Relaxed crystal structures

LiClO4·H2O (C2/c), relaxed in r2SCAN:
{"group": "C2/c", "cell": {"a": 14.248, "b": 5.31, "c": 10.289, "beta": 111.57}, "sites": [["Li", "4c", 0.25, 0.25, 0], ["Li", "4e", 0, 0.5706, 0.25], ["H", "8f", 0.0985, 0.451, 0.0169], ["H", "8f", 0.1409, 0.3575, 0.4392], ["Cl", "8f", 0.1297, 0.0497, 0.2086], ["O", "8f", 0.0668, 0.1689, 0.6566], ["O", "8f", 0.0696, 0.2766, 0.163], ["O", "8f", 0.1213, 0.4674, 0.9392], ["O", "8f", 0.1707, 0.0454, 0.3605], ["O", "8f", 0.2106, 0.0504, 0.1562]]}

LiB3O5 (Pna21), relaxed in r2SCAN:
{"group": "Pna2_1", "cell": {"a": 8.384, "b": 7.346, "c": 5.188}, "sites": [["Li", "4a", 0.4173, 0.4316, 0.645], ["B", "4a", 0.0093, 0.3353, 0.0084], ["B", "4a", 0.1949, 0.5578, 0.2046], ["B", "4a", 0.1576, 0.2514, 0.3862], ["O", "4a", 0.0853, 0.4968, 1.0041], ["O", "4a", 0.8836, 0.2941, 0.8519], ["O", "4a", 0.059, 0.2014, 0.1822], ["O", "4a", 0.2405, 0.41, 0.3856], ["O", "4a", 0.1601, 0.1267, 0.5816]]}

Li2Si2O5 (Ccc2), relaxed in r2SCAN:
{"group": "Ccc2", "cell": {"a": 5.804, "b": 14.636, "c": 4.779}, "sites": [["Li", "8d", 0.3482, 0.0573, 0.52], ["Si", "8d", 0.1557, 0.1479, 0.0221], ["O", "8d", 0.0943, 0.1374, 0.6865], ["O", "8d", 0.3309, 0.0713, 0.1173], ["O", "4c", 0.25, 0.25, 0.0802]]}

LiB3O5 (Pna21), relaxed in r2SCAN:
{"group": "Pna2_1", "cell": {"a": 4.536, "b": 13.918, "c": 4.194}, "sites": [["Li", "4a", 0.8297, 0.1916, 0.975], ["B", "4a", 0.1735, 0.0049, 0.4676], ["B", "4a", 0.3313, 0.0931, -0.0311], ["B", "4a", 0.2173, 0.2013, 0.492], ["O", "4a", 0.1262, 0.0174, 0.822], ["O", "4a", 0.2671, 0.0974, 0.3212], ["O", "4a", 0.6324, 0.0721, 0.9013], ["O", "4a", 0.2389, 0.1827, 0.831], ["O", "4a", 0.9266, 0.2289, 0.3898]]}

LiB3O5 (Pna21), relaxed in HSE06:
{"group": "Pna2_1", "cell": {"a": 8.413, "b": 7.338, "c": 5.207}, "sites": [["Li", "4a", 0.4184, 0.4311, 0.645], ["B", "4a", 0.0097, 0.3351, 0.0144], ["B", "4a", 0.1928, 0.5594, 0.2086], ["B", "4a", 0.1587, 0.253, 0.3895], ["O", "4a", 0.0838, 0.497, 0.0111], ["O", "4a", 0.8861, 0.2932, 0.8559], ["O", "4a", 0.0595, 0.202, 0.1882], ["O", "4a", 0.2401, 0.4121, 0.3875], ["O", "4a", 0.1637, 0.1291, 0.5843]]}

LiB3O5 (Pna21), relaxed in HSE06:
{"group": "Pna2_1", "cell": {"a": 4.534, "b": 13.894, "c": 4.188}, "sites": [["Li", "4a", 0.8292, 0.1919, 0.975], ["B", "4a", 0.1731, 0.005, 0.4656], ["B", "4a", 0.3306, 0.0929, 0.9666], ["B", "4a", 0.2195, 0.201, 0.4892], ["O", "4a", 0.1251, 0.0177, 0.8196], ["O", "4a", 0.2655, 0.0974, 0.3186], ["O", "4a", 0.6318, 0.0719, 0.9014], ["O", "4a", 0.2396, 0.1824, 0.828], ["O", "4a", 0.931, 0.23, 0.3869]]}

LiB3O5 (P212121), relaxed in r2SCAN:
{"group": "P2_12_12_1", "cell": {"a": 13.984, "b": 4.515, "c": 4.201}, "sites": [["Li", "4a", 0.4398, 0.8096, 0.7033], ["B", "4a", 0.2562, 0.1732, 0.3086], ["B", "4a", 0.3432, 0.3297, 0.8091], ["B", "4a", 0.4513, 0.2081, 0.3266], ["O", "4a", 0.2686, 0.1232, 0.661], ["O", "4a", 0.3491, 0.2625, 0.1595], ["O", "4a", 0.3191, 0.6294, 0.7432], ["O", "4a", 0.4326, 0.2508, 0.6668], ["O", "4a", 0.474, 0.898, 0.2783]]}

LiB3O5 (P1), relaxed in r2SCAN:
{"group": "P1", "cell": {"a": 4.348, "b": 5.425, "c": 4.115, "alpha": 58.75, "beta": 61.24, "gamma": 79.18}, "sites": [["Li", "1a", 0.2, 0.6, 0.6], ["B", "1a", 0.0223, 0.0096, -0.1001], ["B", "1a", 0.488, 0.3003, 0.1771], ["B", "1a", 0.61, 0.8265, 0.7644], ["O", "1a", 0.2933, 0.8946, 0.0291], ["O", "1a", 0.712, 0.0739, 0.2552], ["O", "1a", 0.5858, 0.5478, 0.7857], ["O", "1a", 0.8903, 0.8166, 0.8502], ["O", "1a", 0.1724, 0.2849, 0.5024]]}

LiB3O5 (P21), relaxed in r2SCAN:
{"group": "P2_1", "cell": {"a": 7.249, "b": 4.295, "c": 4.344, "beta": 105.59}, "sites": [["Li", "2a", 0.3856, 0.464, 0.3832], ["B", "2a", -0.0107, 0.4485, 0.1625], ["B", "2a", 0.187, -0.0169, 0.4133], ["B", "2a", 0.4033, -0.0219, 0.0312], ["O", "2a", 0.0325, 0.8065, 0.1597], ["O", "2a", 0.1455, 0.3091, 0.3744], ["O", "2a", 0.1983, 0.9024, 0.7532], ["O", "2a", 0.3641, 0.9035, 0.3375], ["O", "2a", 0.4408, 0.3027, 0.0144]]}
